Relaxed surfaces of C (Immm)

Miller indices refer to the conventional cell with roughly a = 9.0 Å, b = 9.1 Å, c = 15.1 Å. A slab's termination, or an adsorbate's site, needn't be the most stable one. Unless it was free, the lattice is the bulk crystal's, which may come from another functional.

A (010) slab (C180), relaxed in r2SCAN+rVV10:
180
Lattice="8.9972 0 0 0 15.1064 0 0 0 29.6313" pbc="T T F"
C 0 0.696 6.776
C 0 14.411 6.776
C 1.165 1.423 7.223
C 7.832 1.423 7.223
C 1.165 13.683 7.223
C 7.832 13.683 7.223
C 2.284 0.724 7.679
C 6.714 0.724 7.679
C 2.284 14.382 7.679
C 6.714 14.382 7.679
C 0.722 2.587 7.94
C 8.275 2.587 7.94
C 0.722 12.52 7.94
C 8.275 12.52 7.94
C 3.019 1.17 8.815
C 5.978 1.17 8.815
C 3.019 13.936 8.815
C 5.978 13.936 8.815
C 1.422 2.993 9.078
C 7.576 2.993 9.078
C 1.422 12.113 9.078
C 7.576 12.113 9.078
C 3.711 0 9.472
C 5.286 0 9.472
C 2.587 2.272 9.519
C 6.41 2.272 9.519
C 2.587 12.835 9.519
C 6.41 12.835 9.519
C 0.694 3.425 10.248
C 8.303 3.425 10.248
C 0.694 11.682 10.248
C 8.303 11.682 10.248
C 2.576 2.262 10.989
C 6.421 2.262 10.989
C 2.576 12.844 10.989
C 6.421 12.844 10.989
C 3.706 0 11.066
C 5.291 0 11.066
C 4.499 6.858 11.32
C 4.499 8.249 11.32
C 1.413 2.975 11.414
C 7.584 2.975 11.414
C 1.413 12.132 11.414
C 7.584 12.132 11.414
C 3.002 1.168 11.712
C 5.995 1.168 11.712
C 3.002 13.939 11.712
C 5.995 13.939 11.712
C 3.333 6.132 11.773
C 5.664 6.132 11.773
C 3.333 8.975 11.773
C 5.664 8.975 11.773
C 2.213 6.83 12.225
C 6.784 6.83 12.225
C 2.213 8.277 12.225
C 6.784 8.277 12.225
C 3.779 4.977 12.506
C 5.218 4.977 12.506
C 3.779 10.129 12.506
C 5.218 10.129 12.506
C 0.721 2.555 12.55
C 8.276 2.555 12.55
C 0.721 12.551 12.55
C 8.276 12.551 12.55
C 2.268 0.735 12.859
C 6.729 0.735 12.859
C 2.268 14.371 12.859
C 6.729 14.371 12.859
C 1.171 1.442 13.311
C 7.826 1.442 13.311
C 1.171 13.665 13.311
C 7.826 13.665 13.311
C 1.481 6.384 13.368
C 7.517 6.384 13.368
C 1.481 8.723 13.368
C 7.517 8.723 13.368
C 3.085 4.575 13.646
C 5.912 4.575 13.646
C 3.085 10.531 13.646
C 5.912 10.531 13.646
C 0 0.796 14.021
C 0.787 7.553 14.02
C 8.21 7.553 14.02
C 0 14.311 14.021
C 1.917 5.29 14.079
C 7.08 5.29 14.079
C 1.917 9.816 14.079
C 7.08 9.816 14.079
C 3.804 4.134 14.816
C 5.193 4.134 14.816
C 3.804 10.973 14.816
C 5.193 10.973 14.816
C 0 0.796 15.61
C 1.917 5.29 15.553
C 7.08 5.29 15.553
C 0.787 7.553 15.611
C 8.21 7.553 15.611
C 1.917 9.816 15.553
C 7.08 9.816 15.553
C 0 14.311 15.61
C 3.085 4.575 15.985
C 5.912 4.575 15.985
C 3.085 10.531 15.985
C 5.912 10.531 15.985
C 1.171 1.442 16.32
C 7.826 1.442 16.32
C 1.481 6.384 16.263
C 7.517 6.384 16.263
C 1.481 8.723 16.263
C 7.517 8.723 16.263
C 1.171 13.665 16.32
C 7.826 13.665 16.32
C 2.268 0.735 16.772
C 6.729 0.735 16.772
C 2.268 14.371 16.772
C 6.729 14.371 16.772
C 0.721 2.555 17.081
C 8.276 2.555 17.081
C 3.779 4.977 17.125
C 5.218 4.977 17.125
C 3.779 10.129 17.125
C 5.218 10.129 17.125
C 0.721 12.551 17.081
C 8.276 12.551 17.081
C 2.213 6.83 17.407
C 6.784 6.83 17.407
C 2.213 8.277 17.407
C 6.784 8.277 17.407
C 3.002 1.168 17.919
C 5.995 1.168 17.919
C 3.333 6.132 17.858
C 5.664 6.132 17.858
C 3.333 8.975 17.858
C 5.664 8.975 17.858
C 3.002 13.939 17.919
C 5.995 13.939 17.919
C 1.413 2.975 18.217
C 7.584 2.975 18.217
C 1.413 12.132 18.217
C 7.584 12.132 18.217
C 4.499 6.858 18.311
C 4.499 8.249 18.311
C 3.706 0 18.565
C 5.291 0 18.565
C 2.576 2.262 18.642
C 6.421 2.262 18.642
C 2.576 12.844 18.642
C 6.421 12.844 18.642
C 0.694 3.425 19.384
C 8.303 3.425 19.384
C 0.694 11.682 19.384
C 8.303 11.682 19.384
C 2.587 2.272 20.112
C 6.41 2.272 20.112
C 2.587 12.835 20.112
C 6.41 12.835 20.112
C 3.711 0 20.159
C 5.286 0 20.159
C 1.422 2.993 20.554
C 7.576 2.993 20.554
C 1.422 12.113 20.554
C 7.576 12.113 20.554
C 3.019 1.17 20.817
C 5.978 1.17 20.817
C 3.019 13.936 20.817
C 5.978 13.936 20.817
C 0.722 2.587 21.691
C 8.275 2.587 21.691
C 0.722 12.52 21.691
C 8.275 12.52 21.691
C 2.284 0.724 21.953
C 6.714 0.724 21.953
C 2.284 14.382 21.953
C 6.714 14.382 21.953
C 1.165 1.423 22.409
C 7.832 1.423 22.409
C 1.165 13.683 22.409
C 7.832 13.683 22.409
C 0 0.696 22.855
C 0 14.411 22.855

A (013) slab (C180), relaxed in r2SCAN+rVV10:
180
Lattice="8.9972 0 0 4.4986 15.5977 0 0 0 28.5252" pbc="T T F"
C 3.777 3.524 6.513
C 5.22 3.524 6.513
C 3.079 4.716 6.713
C 5.918 4.716 6.713
C 3.805 5.949 6.902
C 5.193 5.949 6.902
C 3.334 2.329 7.176
C 5.664 2.329 7.176
C 4.499 1.584 7.592
C 1.912 4.75 7.555
C 7.085 4.75 7.555
C 3.079 6.757 7.856
C 5.918 6.757 7.856
C 2.215 2.387 8.008
C 6.783 2.387 8.008
C 1.481 3.598 8.173
C 7.517 3.598 8.173
C 1.918 6.033 8.275
C 7.079 6.033 8.275
C 4.499 0.905 8.807
C 3.776 7.54 8.778
C 5.222 7.54 8.778
C 2.213 1.68 9.273
C 6.784 1.68 9.273
C 8.21 3.6 9.514
C 9.785 3.6 9.514
C 7.501 6.125 9.585
C 10.493 6.125 9.585
C 3.333 0.942 9.66
C 5.664 0.942 9.66
C 3.329 7.648 10.123
C 5.668 7.648 10.123
C 1.479 2.456 10.216
C 7.518 2.456 10.216
C 8.204 4.992 10.291
C 9.79 4.992 10.291
C 2.232 6.912 10.521
C 6.765 6.912 10.521
C 3.774 11.444 10.913
C 5.223 11.444 10.913
C 3.778 1.013 11.024
C 5.219 1.013 11.024
C 4.499 7.948 11.032
C 5.923 12.642 11.071
C 12.071 12.642 11.071
C 5.193 13.876 11.24
C 12.802 13.876 11.24
C 1.915 2.54 11.519
C 7.082 2.54 11.519
C 1.495 4.989 11.626
C 7.502 4.989 11.626
C 3.329 10.259 11.555
C 5.669 10.259 11.555
C 2.231 6.2 11.806
C 6.767 6.2 11.806
C 4.499 9.335 11.793
C 3.083 1.81 11.932
C 5.914 1.81 11.932
C 7.084 12.683 11.91
C 10.91 12.683 11.91
C 1.921 3.825 12.232
C 7.076 3.825 12.232
C 5.914 14.689 12.184
C 12.081 14.689 12.184
C 4.499 7.183 12.425
C 6.768 10.322 12.391
C 11.227 10.322 12.391
C 7.504 11.533 12.547
C 10.49 11.533 12.547
C 3.327 6.25 12.645
C 5.67 6.25 12.645
C 7.078 13.976 12.61
C 10.916 13.976 12.61
C 3.804 2.613 12.885
C 5.193 2.613 12.885
C 3.084 3.849 13.062
C 5.913 3.849 13.062
C 5.22 15.491 13.092
C 12.775 15.491 13.092
C 3.777 5.044 13.248
C 5.22 5.044 13.248
C 4.499 8.574 13.19
C 6.767 9.628 13.686
C 11.228 9.628 13.686
C 8.204 11.558 13.885
C 9.79 11.558 13.885
C 7.503 14.092 13.917
C 10.492 14.092 13.917
C 3.327 8.892 14.095
C 5.67 8.892 14.095
C 1.171 0.035 14.431
C 7.826 0.035 14.431
C 7.503 10.433 14.608
C 10.492 10.433 14.608
C 8.204 12.967 14.64
C 9.79 12.967 14.64
C 6.767 14.897 14.839
C 11.228 14.897 14.839
C 8.997 0.353 15.336
C 8.276 3.883 15.277
C 9.719 3.883 15.277
C 3.777 9.034 15.434
C 5.22 9.034 15.434
C 7.583 5.078 15.463
C 10.412 5.078 15.463
C 8.303 6.314 15.64
C 9.691 6.314 15.64
C 1.171 2.677 15.88
C 7.826 2.677 15.88
C 7.078 10.549 15.915
C 10.916 10.549 15.915
C 7.504 12.991 15.978
C 10.49 12.991 15.978
C 8.997 1.744 16.1
C 6.768 14.203 16.134
C 11.227 14.203 16.134
C 2.578 5.102 16.294
C 6.42 5.102 16.294
C 3.084 9.836 16.341
C 5.914 9.836 16.341
C 7.582 7.117 16.593
C 10.413 7.117 16.593
C 7.084 11.842 16.615
C 10.91 11.842 16.615
C 2.268 2.728 16.719
C 6.729 2.728 16.719
C 4.499 15.19 16.732
C 3.004 3.938 16.899
C 5.994 3.938 16.899
C 2.584 6.387 17.006
C 6.413 6.387 17.006
C 5.669 14.265 16.971
C 12.326 14.265 16.971
C 3.804 10.649 17.285
C 5.193 10.649 17.285
C 8.997 0.979 17.493
C 8.277 7.915 17.501
C 9.717 7.915 17.501
C 5.923 11.883 17.454
C 12.071 11.883 17.454
C 3.774 13.08 17.612
C 5.223 13.08 17.612
C 2.267 2.015 18.004
C 6.731 2.015 18.004
C 3.706 3.935 18.235
C 5.292 3.935 18.235
C 3.02 6.471 18.309
C 5.978 6.471 18.309
C 1.169 1.279 18.403
C 7.828 1.279 18.403
C 3.003 2.802 18.94
C 5.995 2.802 18.94
C 7.832 7.985 18.865
C 10.163 7.985 18.865
C 3.711 5.327 19.011
C 5.286 5.327 19.011
C 2.285 7.247 19.252
C 6.712 7.247 19.252
C 0.723 1.387 19.748
C 8.274 1.387 19.748
C 8.997 8.023 19.718
C 2.581 2.894 20.251
C 6.416 2.894 20.251
C 3.018 5.33 20.352
C 5.979 5.33 20.352
C 2.284 6.54 20.517
C 6.713 6.54 20.517
C 1.42 2.17 20.669
C 7.577 2.17 20.669
C 8.997 7.343 20.933
C 2.586 4.177 20.97
C 6.411 4.177 20.97
C 7.832 6.598 21.349
C 10.162 6.598 21.349
C 8.303 2.978 21.623
C 9.691 2.978 21.623
C 1.42 4.211 21.813
C 7.578 4.211 21.813
C 8.275 5.403 22.012
C 9.719 5.403 22.012

A (112) slab (C180), relaxed in r2SCAN+rVV10:
180
Lattice="9.8986 0 0 0.092 12.7951 0 0 0 29.4163" pbc="T T F"
C 2.654 2.962 6.494
C 3.192 4.246 6.538
C 3.519 1.81 6.581
C 4.895 1.984 6.711
C 4.621 4.423 6.67
C 5.455 3.311 6.754
C 1.444 2.661 7.225
C 2.542 5.277 7.315
C 2.841 0.797 7.358
C 4.85 5.564 7.527
C 5.642 1.154 7.629
C 6.557 3.303 7.696
C 1.564 1.318 7.751
C 3.561 6.086 7.923
C 0.834 3.65 7.985
C 1.384 4.984 8.034
C 6.673 1.969 8.232
C 3.559 0.002 8.252
C 4.984 0.189 8.388
C 5.906 5.557 8.431
C 6.778 4.406 8.516
C 1.064 1.015 9.016
C 3.37 6.566 9.22
C 0.312 3.338 9.293
C 1.198 5.502 9.367
C 3.108 12.475 9.548
C 7.006 1.784 9.572
C 0.422 2.042 9.799
C 5.717 6.07 9.77
C 5.427 12.781 9.774
C 1.779 0.157 9.913
C 7.118 4.213 9.908
C 2.164 6.3 9.938
C 0.525 4.459 10.154
C 4.47 6.558 10.162
C 6.332 0.773 10.352
C 7.231 2.926 10.423
C 4.228 12.465 10.508
C 6.461 5.241 10.675
C 0.715 1.822 11.173
C 1.409 0.488 11.344
C 2.431 6.328 11.427
C 9.343 8.205 11.437
C 8.464 9.333 11.361
C 8.99 10.626 11.417
C 0.829 4.247 11.482
C 3.943 6.286 11.461
C 0.492 10.836 11.513
C 0.804 8.411 11.554
C 1.324 9.738 11.625
C 6.141 1.289 11.675
C 6.697 2.621 11.728
C 3.969 0.141 11.79
C 5.924 4.941 11.926
C 0.961 2.915 11.981
C 7.257 9.02 12.091
C 8.664 7.166 12.225
C 8.325 11.641 12.203
C 0.768 12.16 12.191
C 1.694 5.197 12.276
C 4.644 5.471 12.32
C 1.707 7.449 12.286
C 2.616 0.479 12.38
C 4.969 0.99 12.362
C 6.05 3.609 12.459
C 7.39 7.686 12.614
C 2.436 9.731 12.586
C 6.619 9.998 12.843
C 9.311 12.488 12.775
C 2.075 2.906 12.938
C 7.162 11.33 12.905
C 2.902 1.805 13.049
C 2.601 4.233 13.003
C 4.305 2.014 13.13
C 3.961 4.432 13.103
C 0.966 6.314 13.136
C 9.357 6.352 13.097
C 2.572 8.398 13.08
C 4.836 3.303 13.173
C 1.975 12.154 13.23
C 2.676 10.823 13.399
C 6.862 7.369 13.867
C 9.038 0.143 14.071
C 6.081 9.681 14.141
C 6.967 11.843 14.227
C 8.814 6.055 14.385
C 2.874 8.184 14.409
C 1.225 6.338 14.623
C 6.196 8.385 14.645
C 1.597 12.476 14.661
C 7.562 6.51 14.755
C 2.963 10.6 14.771
C 7.934 12.647 14.793
C 0.252 0.136 15.032
C 6.285 10.802 15.007
C 2.192 7.143 15.189
C 9.927 6.047 15.345
C 3.078 9.304 15.276
C 2.296 11.617 15.549
C 6.483 8.162 16.018
C 4.231 2.887 16.243
C 7.184 6.831 16.186
C 5.105 1.758 16.313
C 4.761 4.177 16.287
C 6.586 10.587 16.336
C 9.7 12.633 16.319
C 8.193 12.671 16.28
C 6.466 1.957 16.413
C 6.165 4.385 16.368
C 6.992 3.284 16.478
C 1.997 7.656 16.511
C 9.746 6.498 16.641
C 2.539 8.988 16.574
C 6.723 9.255 16.83
C 1.769 11.299 16.802
C 3.017 2.581 16.957
C 6.451 5.711 17.037
C 4.423 0.72 17.096
C 7.372 0.993 17.14
C 4.098 5.2 17.054
C 7.452 11.537 17.13
C 8.39 6.825 17.225
C 0.833 7.344 17.213
C 0.495 11.819 17.191
C 1.901 9.965 17.326
C 8.106 3.275 17.435
C 3.143 1.25 17.491
C 5.098 6.049 17.626
C 2.37 3.569 17.688
C 2.925 4.901 17.742
C 7.835 9.248 17.791
C 8.237 1.943 17.934
C 8.667 8.149 17.903
C 8.355 10.574 17.863
C 0.169 8.36 18
C 9.714 10.781 17.979
C 5.216 12.7 17.955
C 6.728 12.657 17.989
C 7.657 5.702 18.072
C 0.695 9.653 18.055
C 8.352 4.369 18.243
C 2.606 0.949 18.741
C 4.931 6.52 18.908
C 1.836 3.264 18.993
C 2.735 5.418 19.064
C 8.542 1.731 19.262
C 4.689 12.427 19.254
C 1.948 1.977 19.508
C 7.288 6.033 19.503
C 6.995 12.686 19.479
C 3.349 0.12 19.646
C 8.644 4.148 19.617
C 3.731 6.204 19.642
C 2.061 4.406 19.844
C 6.051 6.51 19.868
C 7.868 0.688 20.049
C 8.754 2.852 20.124
C 5.789 12.419 20.196
C 8.003 5.176 20.4
C 2.288 1.784 20.9
C 3.16 0.634 20.985
C 4.083 6.001 21.028
C 2.394 4.221 21.184
C 5.507 6.189 21.164
C 7.683 1.206 21.383
C 8.233 2.54 21.431
C 5.506 0.104 21.493
C 2.509 2.887 21.72
C 7.503 4.873 21.665
C 3.424 5.037 21.787
C 4.217 0.626 21.889
C 6.524 0.913 22.102
C 6.226 5.393 22.058
C 7.623 3.529 22.191
C 4.446 1.767 22.746
C 3.612 2.879 22.662
C 4.171 4.207 22.705
C 5.548 4.38 22.835
C 5.875 1.944 22.878
C 6.413 3.228 22.923

A (011) slab (C180), relaxed in r2SCAN+rVV10 with the first 70 atoms held:
180
Lattice="8.9972 0 0 4.4986 8.8172 0 0 0 35.864" pbc="T T F"
C 0.722 1.342 13.423
C 8.276 1.342 13.423
C 7.826 2.686 13.494
C 10.168 2.686 13.494
C 8.997 3.604 13.767
C 8.997 5.784 14.304
C 7.826 6.702 14.577
C 10.168 6.702 14.577
C 8.276 8.045 14.648
C 9.719 8.045 14.648
C 8.997 4.421 15.124
C 6.728 6.33 15.329
C 11.267 6.33 15.329
C 3.082 0.174 15.4
C 5.915 0.174 15.4
C 7.826 4.233 16.063
C 10.168 4.233 16.063
C 6.728 5.072 16.087
C 11.267 5.072 16.087
C 5.993 7.291 16.086
C 12.002 7.291 16.086
C 6.418 8.601 16.135
C 11.576 8.601 16.135
C 3.805 1.154 16.167
C 5.192 1.154 16.167
C 3.706 6.628 17.246
C 5.291 6.628 17.246
C 8.276 3.668 17.284
C 9.719 3.668 17.284
C 3.004 5.292 17.29
C 5.993 5.292 17.29
C 1.919 0.541 17.393
C 7.078 0.541 17.393
C 3.082 1.374 17.392
C 5.915 1.374 17.392
C 7.581 3.89 18.472
C 10.414 3.89 18.472
C 2.579 4.723 18.471
C 6.418 4.723 18.471
C 3.777 1.596 18.58
C 5.22 1.596 18.58
C 5.291 7.453 18.617
C 12.703 7.453 18.617
C 5.993 8.789 18.574
C 12.002 8.789 18.574
C 8.303 4.11 19.697
C 9.691 4.11 19.697
C 6.418 5.48 19.729
C 11.576 5.48 19.729
C 2.229 0.192 19.777
C 6.768 0.192 19.777
C 3.328 1.031 19.801
C 5.67 1.031 19.801
C 5.993 6.79 19.778
C 12.002 6.79 19.778
C 7.581 5.09 20.464
C 10.414 5.09 20.464
C 6.728 7.751 20.535
C 11.267 7.751 20.535
C 4.499 0.843 20.74
C 8.276 6.036 21.216
C 9.719 6.036 21.216
C 7.826 7.38 21.287
C 10.168 7.38 21.287
C 8.997 8.298 21.56
C 4.499 1.66 22.097
C 3.328 2.578 22.37
C 5.67 2.578 22.37
C 3.777 3.922 22.441
C 5.22 3.922 22.441
C 8.997 1.091 6.807
C 1.165 1.945 6.809
C 7.832 1.945 6.809
C 8.275 3.312 6.814
C 9.72 3.312 6.814
C 4.499 8.721 7.534
C 2.285 1.587 7.562
C 6.713 1.587 7.562
C 7.576 4.253 7.572
C 10.418 4.253 7.572
C 2.285 0.351 8.319
C 6.712 0.351 8.319
C 3.019 2.561 8.299
C 5.978 2.561 8.299
C 2.587 3.869 8.325
C 6.41 3.869 8.325
C 8.303 5.233 8.344
C 9.691 5.233 8.344
C 5.664 8.335 8.295
C 12.33 8.335 8.295
C 3.02 0.567 9.521
C 5.977 0.567 9.521
C 3.711 1.908 9.47
C 5.286 1.908 9.47
C 5.219 7.728 9.519
C 12.775 7.728 9.519
C 2.576 4.63 9.583
C 6.421 4.63 9.583
C 7.585 5.459 9.574
C 10.41 5.459 9.574
C 2.585 0.001 10.698
C 6.412 0.001 10.698
C 5.915 7.978 10.701
C 12.079 7.978 10.701
C 3.706 2.742 10.83
C 5.291 2.742 10.83
C 3.003 4.075 10.771
C 5.994 4.075 10.771
C 8.276 5.695 10.762
C 9.718 5.695 10.762
C 2.579 0.773 11.948
C 6.418 0.773 11.948
C 5.193 8.213 11.924
C 12.801 8.213 11.924
C 3.004 2.085 11.992
C 5.993 2.085 11.992
C 2.269 4.307 11.976
C 6.728 4.307 11.976
C 7.826 5.146 11.994
C 10.169 5.146 11.994
C 1.415 0.388 12.682
C 7.582 0.388 12.682
C 2.271 3.054 12.743
C 6.726 3.054 12.743
C 8.997 4.965 12.939
C 4.499 0.299 22.925
C 2.228 2.21 23.121
C 6.769 2.21 23.121
C 3.083 4.876 23.182
C 5.914 4.876 23.182
C 3.327 0.118 23.869
C 5.67 0.118 23.869
C 2.229 0.957 23.888
C 6.768 0.957 23.888
C 7.503 3.179 23.872
C 10.492 3.179 23.872
C 7.078 4.491 23.916
C 10.917 4.491 23.916
C 3.804 5.868 23.94
C 5.193 5.868 23.94
C 8.205 2.522 25.034
C 9.79 2.522 25.034
C 1.496 1.189 25.093
C 7.501 1.189 25.093
C 8.276 8.386 25.102
C 9.718 8.386 25.102
C 7.084 5.263 25.166
C 10.911 5.263 25.166
C 5.915 6.103 25.163
C 12.079 6.103 25.163
C 1.922 0.634 26.281
C 7.075 0.634 26.281
C 7.519 4.698 26.343
C 10.476 4.698 26.343
C 3.778 6.354 26.345
C 5.219 6.354 26.345
C 7.585 8.622 26.29
C 10.41 8.622 26.29
C 8.21 3.356 26.394
C 9.785 3.356 26.394
C 3.805 0.031 27.52
C 5.193 0.031 27.52
C 1.912 1.395 27.539
C 7.086 1.395 27.539
C 6.784 4.913 27.545
C 11.21 4.913 27.545
C 1.48 2.703 27.565
C 7.517 2.703 27.565
C 3.333 5.746 27.569
C 5.664 5.746 27.569
C 3.078 1.011 28.292
C 5.92 1.011 28.292
C 2.214 3.677 28.302
C 6.783 3.677 28.302
C 4.499 5.36 28.33
C 3.776 1.952 29.05
C 5.221 1.952 29.05
C 3.333 3.319 29.055
C 5.664 3.319 29.055
C 4.499 4.173 29.057
